Relaxed structures: P-3m1 PtTe2(0001) on Fd-3m YRh2(111)

7 cells of PtTe2(0001) on 4 of YRh2(111), with [41-50] along [10-1]; the film is strained by −1.1% and −1.1% in the plane and +2.0% along its normal. The learned potential PET-MAD placed the film on the substrate, for up to three pairs of terminations. DFT then relaxed up to 6 Å on each side of the interface, with the rest of the substrate held and the rest of the film rigid, and the same atoms of each slab alone.

The interface (21 Pt, 48 Rh, 42 Te and 24 Y atoms), relaxed in r2SCAN+rVV10:
135
Lattice="10.581 0 0 -5.2905 9.1634 0 0 0 40.32" pbc="T T F"
Rh 1.311 0.756 6.786
Rh 3.977 0.752 6.782
Rh 6.602 0.756 6.786
Rh 9.267 0.752 6.782
Rh 2.642 3.064 6.785
Rh 7.932 3.064 6.785
Rh -1.334 5.338 6.786
Rh 1.331 5.334 6.782
Rh 3.956 5.338 6.786
Rh 6.622 5.334 6.782
Rh -0.004 7.646 6.785
Rh 5.287 7.646 6.785
Y -0.003 3.051 7.953
Y 5.287 3.051 7.953
Y -2.649 7.633 7.953
Y 2.642 7.633 7.953
Rh 2.647 1.525 8.86
Rh 7.938 1.525 8.86
Rh 0.002 6.107 8.86
Rh 5.292 6.107 8.86
Y 2.644 4.578 9.305
Y 7.934 4.578 9.305
Y -0.002 9.16 9.305
Y 5.289 9.16 9.305
Rh -1.303 2.3 10.948
Rh 3.988 2.3 10.948
Rh 0.001 4.558 10.948
Rh 5.291 4.558 10.948
Rh -3.948 6.881 10.948
Rh 1.343 6.881 10.948
Rh -2.645 9.14 10.948
Rh 2.646 9.14 10.948
Rh 1.306 2.297 10.951
Rh 6.597 2.297 10.951
Rh -1.339 6.878 10.951
Rh 3.951 6.878 10.951
Y 0 0 12.585
Y 5.29 0 12.585
Y -2.645 4.582 12.585
Y 2.645 4.582 12.585
Rh 0.028 3.1 13.147
Rh -2.606 7.588 13.146
Rh 2.599 7.629 13.149
Rh 5.297 3.052 13.168
Y 2.662 1.526 13.523
Y 7.935 1.531 13.527
Y 5.299 6.095 13.52
Y 0.008 6.105 13.637
Rh -0.01 1.515 15.215
Rh -3.961 8.408 15.217
Rh 3.983 8.391 15.22
Rh 5.26 1.513 15.335
Rh -1.339 3.799 15.275
Rh 3.973 3.843 15.338
Rh 6.641 3.792 15.341
Rh -2.58 6.105 15.346
Rh 2.667 6.099 15.282
Rh 1.304 8.347 15.348
Rh -1.319 8.412 15.273
Rh 1.29 3.868 15.352
Y 7.782 1.394 16.669
Y 2.62 1.72 16.659
Y 5.472 6.031 16.651
Y 0.003 6.116 16.945
Rh 0.008 0.004 17.374
Rh -2.55 4.535 17.605
Rh 2.643 4.675 17.604
Rh -0.094 9.115 17.605
Y -0.269 2.796 17.858
Y 5.298 3.047 17.922
Y 3.034 7.519 17.875
Y -2.738 7.999 17.855
Te 3.662 1.181 19.662
Te 7.722 2.582 19.678
Te 4.501 5.384 19.673
Te 1.2 4.309 19.809
Te -2.153 5.978 19.805
Te 0.98 8.062 19.794
Te 0.008 0.003 19.902
Pt -0.684 2.165 21.305
Pt 3.776 7.483 21.303
Pt -3.069 8.68 21.307
Pt 5.906 0.898 21.42
Pt 3.109 3.614 21.433
Pt 6.866 4.671 21.434
Pt 0.011 6.123 21.431
Te 8.202 0.427 22.642
Te 1.559 1.852 22.656
Te 6.113 6.893 22.651
Te 5.288 3.057 22.789
Te -1.37 4.246 22.765
Te 2.312 5.862 22.775
Te -0.923 8.243 22.772
Te 0.003 0.025 25.298
Te 3.782 1.334 25.298
Te 7.561 2.643 25.298
Te 0.759 3.952 25.298
Te 4.538 5.261 25.298
Te -2.264 6.57 25.298
Te 1.515 7.879 25.298
Pt 6.047 0.896 26.686
Pt -0.755 2.205 26.686
Pt 3.024 3.515 26.686
Pt 6.803 4.824 26.686
Pt 0.001 6.133 26.686
Pt 3.78 7.442 26.686
Pt -3.023 8.751 26.686
Te 8.314 0.46 28.073
Te 1.512 1.769 28.073
Te 5.29 3.078 28.073
Te -1.511 4.387 28.073
Te 2.267 5.696 28.073
Te 6.046 7.005 28.073
Te -0.756 8.314 28.073
Te 0.01 0.023 30.765
Te 3.789 1.332 30.765
Te 7.568 2.641 30.765
Te 0.766 3.95 30.765
Te 4.545 5.259 30.765
Te -2.257 6.568 30.765
Te 1.522 7.877 30.765
Pt 6.056 0.895 32.146
Pt -0.746 2.204 32.146
Pt 3.033 3.513 32.146
Pt 6.811 4.822 32.146
Pt 0.01 6.131 32.146
Pt 3.788 7.44 32.146
Pt -3.014 8.749 32.146
Te 8.322 0.457 33.553
Te 1.52 1.766 33.553
Te 5.299 3.076 33.553
Te -1.503 4.385 33.553
Te 2.276 5.694 33.553
Te 6.055 7.003 33.553
Te -0.747 8.312 33.553

The strained slab of P-3m1 PtTe2(0001) alone (21 Pt and 42 Te atoms), relaxed in r2SCAN+rVV10:
63
Lattice="10.581 0 0 -5.2905 9.1634 0 0 0 26.88" pbc="T T F"
Te 3.775 1.302 6.604
Te 7.554 2.611 6.605
Te 0.753 3.921 6.605
Te 4.531 5.23 6.605
Te -2.271 6.539 6.605
Te 1.508 7.848 6.606
Te 5.287 9.157 6.605
Pt 6.044 0.871 8.013
Pt -0.757 2.18 8.014
Pt 3.023 3.489 8.014
Pt 6.801 4.798 8.013
Pt -0.002 6.107 8.014
Pt 3.779 7.416 8.014
Pt -3.025 8.725 8.014
Te 8.312 0.437 9.372
Te 1.511 1.747 9.372
Te 5.29 3.056 9.373
Te -1.513 4.364 9.373
Te 2.266 5.674 9.372
Te 6.046 6.982 9.373
Te -0.757 8.292 9.372
Te 10.575 0.007 12.056
Te 3.773 1.317 12.056
Te 7.551 2.626 12.056
Te 0.749 3.935 12.056
Te 4.528 5.244 12.056
Te -2.274 6.553 12.056
Te 1.505 7.862 12.056
Pt 6.037 0.879 13.444
Pt -0.765 2.188 13.444
Pt 3.014 3.497 13.444
Pt 6.793 4.806 13.444
Pt -0.009 6.115 13.444
Pt 3.77 7.424 13.444
Pt -3.032 8.733 13.444
Te 8.304 0.442 14.831
Te 1.502 1.751 14.831
Te 5.281 3.06 14.831
Te -1.521 4.369 14.831
Te 2.258 5.678 14.831
Te 6.037 6.987 14.831
Te -0.765 8.296 14.831
Te 0 0.005 17.523
Te 3.779 1.314 17.523
Te 7.558 2.623 17.523
Te 0.756 3.932 17.523
Te 4.535 5.241 17.523
Te -2.267 6.551 17.523
Te 1.512 7.859 17.523
Pt 6.046 0.877 18.904
Pt -0.756 2.186 18.904
Pt 3.023 3.495 18.904
Pt 6.802 4.805 18.904
Pt 0 6.114 18.904
Pt 3.779 7.423 18.904
Pt -3.023 8.732 18.904
Te 8.312 0.44 20.311
Te 1.51 1.749 20.311
Te 5.289 3.058 20.311
Te -1.513 4.367 20.311
Te 2.266 5.676 20.311
Te 6.045 6.985 20.311
Te -0.757 8.294 20.311

The interface (21 Pt, 48 Rh, 42 Te and 24 Y atoms), relaxed in r2SCAN+rVV10:
135
Lattice="10.581 0 0 -5.2905 9.1634 0 0 0 40.96" pbc="T T F"
Y 0.018 3.054 6.542
Y 5.309 3.054 6.542
Y -2.627 7.636 6.542
Y 2.663 7.636 6.542
Rh 1.309 0.745 7.928
Rh 6.6 0.745 7.928
Rh 3.999 0.751 7.937
Rh 9.289 0.751 7.937
Rh 2.653 3.078 7.931
Rh 7.943 3.078 7.931
Rh -1.336 5.326 7.928
Rh 1.353 5.332 7.937
Rh 3.954 5.326 7.928
Rh 6.644 5.332 7.937
Rh 0.008 7.659 7.931
Rh 5.298 7.659 7.931
Y 0.001 3.056 9.667
Y 5.292 3.056 9.667
Y -2.644 7.638 9.667
Y 2.647 7.638 9.667
Rh 2.645 1.528 10.01
Rh 7.936 1.528 10.01
Rh 0 6.109 10.01
Rh 5.29 6.109 10.01
Y -0.001 0 10.618
Y 5.29 0 10.618
Y -2.646 4.582 10.618
Y 2.645 4.582 10.618
Rh 2.645 0 12.237
Rh 7.936 0 12.237
Rh -1.323 2.291 12.237
Rh 1.323 2.291 12.237
Rh 3.968 2.291 12.237
Rh 6.613 2.291 12.237
Rh 0 4.582 12.237
Rh 5.29 4.582 12.237
Rh -3.968 6.873 12.237
Rh -1.323 6.873 12.237
Rh 1.323 6.873 12.237
Rh 3.968 6.873 12.237
Y 5.293 0.001 13.845
Y 2.659 4.591 13.915
Y 7.921 4.591 13.916
Y 5.292 9.146 13.915
Rh -0.003 3.056 14.382
Rh 5.278 3.097 14.367
Rh -2.677 7.605 14.369
Rh 2.689 7.627 14.369
Y 2.636 1.533 14.932
Y 7.948 1.536 14.933
Y 0.002 6.095 14.933
Y 5.294 6.108 15.051
Rh 5.274 1.545 16.437
Rh -1.32 8.384 16.427
Rh 1.339 8.414 16.431
Rh -1.307 3.84 16.549
Rh -0.027 1.541 16.552
Rh 1.321 3.784 16.559
Rh 3.969 3.813 16.558
Rh 6.595 3.836 16.555
Rh -2.641 6.13 16.583
Rh 2.656 6.12 16.561
Rh -3.973 8.385 16.552
Rh 3.957 8.389 16.572
Y 2.659 1.352 18.171
Y 7.774 1.614 18.168
Y 0.139 6.218 18.172
Y 5.28 6.112 18.434
Rh 5.29 0.006 18.506
Rh 10.534 0.015 18.71
Rh -2.634 4.62 18.713
Rh 2.652 4.555 18.707
Te 6.171 3.912 20.601
Te 2.926 6.434 20.607
Te -3.834 7.983 20.596
Te 9.14 1.129 20.79
Te 2.371 2.763 20.803
Te -0.95 5.258 20.793
Te 5.284 0.002 20.951
Pt 5.284 6.117 22.055
Pt 0.771 0.886 22.243
Pt 8.299 3.469 22.238
Pt 1.48 4.82 22.243
Pt 4.557 2.219 22.281
Pt -1.566 7.431 22.27
Pt 2.275 8.687 22.274
Te 2.979 0.445 23.624
Te 6.819 1.775 23.619
Te -0.012 3.062 23.609
Te 3.837 4.429 23.553
Te -3.118 5.707 23.551
Te 0.752 6.954 23.616
Te 4.55 8.215 23.551
Te 5.256 0.024 26.171
Te 9.035 1.333 26.171
Te 2.233 2.642 26.171
Te 6.012 3.951 26.171
Te -0.791 5.261 26.171
Te 2.988 6.57 26.171
Te -3.814 7.879 26.171
Pt 0.718 0.896 27.559
Pt 4.497 2.205 27.559
Pt 8.276 3.514 27.559
Pt 1.474 4.823 27.559
Pt 5.253 6.132 27.559
Pt -1.549 7.441 27.559
Pt 2.23 8.75 27.559
Te 2.985 0.459 28.946
Te 6.764 1.768 28.946
Te -0.038 3.077 28.946
Te 3.741 4.386 28.946
Te -3.061 5.695 28.946
Te 0.718 7.004 28.946
Te 4.497 8.313 28.946
Te 5.263 0.022 31.637
Te 9.041 1.331 31.637
Te 2.239 2.64 31.637
Te 6.018 3.949 31.637
Te -0.784 5.258 31.637
Te 2.995 6.567 31.637
Te -3.807 7.877 31.637
Pt 0.727 0.894 33.019
Pt 4.506 2.203 33.019
Pt 8.285 3.512 33.019
Pt 1.483 4.822 33.019
Pt 5.262 6.13 33.019
Pt -1.54 7.44 33.019
Pt 2.239 8.749 33.019
Te 2.994 0.457 34.425
Te 6.773 1.766 34.425
Te -0.029 3.075 34.425
Te 3.749 4.384 34.425
Te -3.053 5.693 34.425
Te 0.726 7.002 34.425
Te 4.505 8.311 34.425

The interface (21 Pt, 48 Rh, 42 Te and 24 Y atoms), relaxed in r2SCAN+rVV10:
135
Lattice="10.581 0 0 -5.2905 9.1634 0 0 0 43.2" pbc="T T F"
Rh 0.01 0.001 7.572
Rh 5.3 0.001 7.572
Rh -2.635 4.583 7.572
Rh 2.655 4.583 7.572
Y 0 3.045 8.024
Y 5.291 3.045 8.024
Y -2.645 7.627 8.024
Y 2.645 7.627 8.024
Rh 1.336 0.755 9.63
Rh 3.96 0.768 9.623
Rh 6.627 0.755 9.63
Rh 9.251 0.768 9.623
Rh 2.638 3.037 9.618
Rh 7.928 3.037 9.618
Rh -1.309 5.337 9.63
Rh 1.315 5.35 9.623
Rh 3.982 5.337 9.63
Rh 6.606 5.35 9.623
Rh -0.007 7.619 9.618
Rh 5.283 7.619 9.618
Y 0 3.05 11.264
Y 5.291 3.05 11.264
Y -2.645 7.632 11.264
Y 2.645 7.632 11.264
Rh 2.647 1.525 11.802
Rh 7.938 1.525 11.802
Rh 0.002 6.107 11.802
Rh 5.293 6.107 11.802
Y 2.645 4.577 12.288
Y 7.936 4.577 12.288
Y 0 9.159 12.288
Y 5.29 9.159 12.288
Rh 2.645 0 13.959
Rh 7.936 0 13.959
Rh -1.323 2.291 13.959
Rh 1.323 2.291 13.959
Rh 3.968 2.291 13.959
Rh 6.613 2.291 13.959
Rh 0 4.582 13.959
Rh 5.29 4.582 13.959
Rh -3.968 6.873 13.959
Rh -1.323 6.873 13.959
Rh 1.323 6.873 13.959
Rh 3.968 6.873 13.959
Y -0.005 0.016 15.55
Y -2.637 4.579 15.549
Y 5.284 0.004 15.632
Y 2.631 4.576 15.552
Rh 5.27 3.044 16.095
Rh -0.002 3.051 16.117
Rh -2.627 7.631 16.097
Rh 2.641 7.659 16.099
Y 2.636 1.526 16.642
Y 7.937 1.534 16.639
Y 0.009 6.101 16.637
Y 5.292 6.112 16.573
Rh -0.001 1.513 18.215
Rh -1.34 3.818 18.203
Rh 1.326 3.828 18.216
Rh 3.913 3.848 18.165
Rh 6.561 3.874 18.182
Rh -2.628 6.053 18.166
Rh 2.694 6.123 18.193
Rh -3.985 8.34 18.183
Rh 4.014 8.427 18.178
Rh 5.183 1.586 18.256
Rh -1.31 8.286 18.259
Rh 1.416 8.469 18.252
Y 5.292 6.103 19.774
Y 2.487 1.035 19.862
Y 7.598 1.929 19.859
Y 0.464 6.212 19.857
Te 5.299 0.01 20.547
Te 6.052 3.94 22.007
Te 3.026 6.486 21.999
Te -3.83 7.851 21.998
Te 9.242 1.294 22.228
Te 2.145 2.779 22.218
Te -0.877 5.03 22.206
Pt 0.713 6.856 23.342
Pt 2.924 0.493 23.368
Pt 6.876 1.75 23.376
Pt 3.787 4.361 23.526
Pt -3.068 5.662 23.52
Pt 4.518 8.237 23.52
Pt -0.013 3.033 23.746
Te -1.47 7.51 24.632
Te 2.113 8.685 24.637
Te 4.583 2.054 24.653
Te 5.274 6.088 24.888
Te 0.699 0.794 25.046
Te 8.279 3.53 25.056
Te 1.559 4.771 25.05
Te 9.075 1.28 27.471
Te 2.273 2.589 27.471
Te 6.052 3.898 27.471
Te -0.75 5.207 27.471
Te 3.029 6.516 27.471
Te -3.773 7.825 27.471
Te 0.006 9.134 27.471
Pt 3.026 0.409 28.859
Pt 6.805 1.718 28.859
Pt 0.003 3.027 28.859
Pt 3.782 4.336 28.859
Pt -3.02 5.645 28.859
Pt 0.759 6.954 28.859
Pt 4.538 8.263 28.859
Te 0.758 0.845 30.246
Te 4.537 2.154 30.246
Te 8.316 3.463 30.246
Te 1.514 4.772 30.246
Te 5.293 6.082 30.246
Te -1.509 7.391 30.246
Te 2.27 8.7 30.246
Te 9.076 1.273 32.938
Te 2.274 2.582 32.938
Te 6.053 3.891 32.938
Te -0.749 5.2 32.938
Te 3.03 6.509 32.938
Te -3.772 7.818 32.938
Te 0.007 9.127 32.938
Pt 3.029 0.4 34.319
Pt 6.808 1.709 34.319
Pt 0.006 3.018 34.319
Pt 3.785 4.327 34.319
Pt -3.017 5.636 34.319
Pt 0.762 6.946 34.319
Pt 4.541 8.255 34.319
Te 0.761 0.837 35.725
Te 4.539 2.146 35.725
Te 8.318 3.455 35.725
Te 1.516 4.764 35.725
Te 5.295 6.073 35.725
Te -1.507 7.382 35.725
Te 2.272 8.691 35.725
